CrZnSn2O6 (R3)

CrZnSn2O6 was modelled from FeZnSn2O6 (R3; itself a constructed crystal) by replacing Fe by Cr.

The geometry is from PBEsol (our DFT code, 420 eV cutoff) under symmetry constraints. Values from the hybrid HSE06 (our DFT code) and the machine-learned potential SevenNet-l3i5 follow a separate relaxation.

Computing times, on virtual CPUs of a shared AMD EPYC server
Method | k-points | One run
PBEsol (our DFT code) | 7×7×7 | 66 s on 1 CPU
r2SCAN (our DFT code) | 7×7×7 | 76 s on 1 CPU
HSE06 (our DFT code) | 7×7×7 | 89 s on 8 CPUs
HSE06 (VASP) | 4×4×4 | not given
SevenNet-l3i5 | n/a | under 1 s on 1 CPU
PBEsol+DMFT (w2dynamics) | 8×8×8 | not given
One run is the wall time to compute the 10-atom cell from scratch, at fixed geometry with those k-points, plus any analysis of its bands, orbitals and charges, which differs between methods. DMFT's k-points and times are for primitive cells, which can have fewer atoms, and one run covers its bands and all the iterations of its loop.

A machine-learned potential finds that this structure, once disturbed, distorts and gains at least 15 meV per atom. HSE06 tends to make a metal's bands too wide and its moments too large, so a GGA is often nearer to measurement. The density of states is a broadened average over interpolated bands, and can be 20% or more from the value at the Fermi level itself. Bulk CrZnSn2O6 was computed with parallel spins. At its relaxed geometry under PBEsol, the lower of two antiparallel starts ends within 15 meV per magnetic atom, so the true order is left open.

Property | PBEsol | HSE06 | SevenNet-l3i5
Formation energy (eV/atom) | −1.549 | −1.564 | n/a
Spin moment per atom (μB) | 0.33 | 0.37 | n/a
Volume per atom (Å³) | 11.46 | 11.55 | 12.20
Bulk modulus (GPa) | 140 | n/a | n/a
Density of states at E_F (states/eV per atom) | 0.27 | 0.11 | n/a
Shear modulus (GPa) | 59 | n/a | n/a

It has no band gap in PBEsol. It has none in HSE06 either. Dynamical mean-field theory (PBEsol+DMFT in w2dynamics; U = 5.7 eV and J = 0.7 eV on Cr d; a static U of 8 eV on O p) describes the paramagnet at 600 K. Such results depend on U and J, and some true Mott insulators stay metals. The paramagnet is a bad metal with frozen moments, and no quasiparticles at the Fermi level. It has unscreened d moments of up to 3.0 μB.

At 0 K, PBEsol finds no imaginary vibration at the zone centre, though SevenNet-l3i5 finds it unstable, with imaginary vibration at the zone centre (down to 31i cm⁻¹).

{"space_group": "R3 (No. 146, hexagonal axes)", "abc_angstrom": [5.335, 5.335, 13.954], "angles": [90, 90, 120], "sites": [["O", "9b", 0.0409, 0.6617, 0.0466], ["O", "9b", 0.3483, 0.0397, 0.215], ["Cr", "3a", 0, 0, 0.284], ["Zn", "3a", 0, 0, 0.9977], ["Sn", "3a", 0, 0, 0.4956], ["Sn", "3a", 0, 0, 0.7784]]}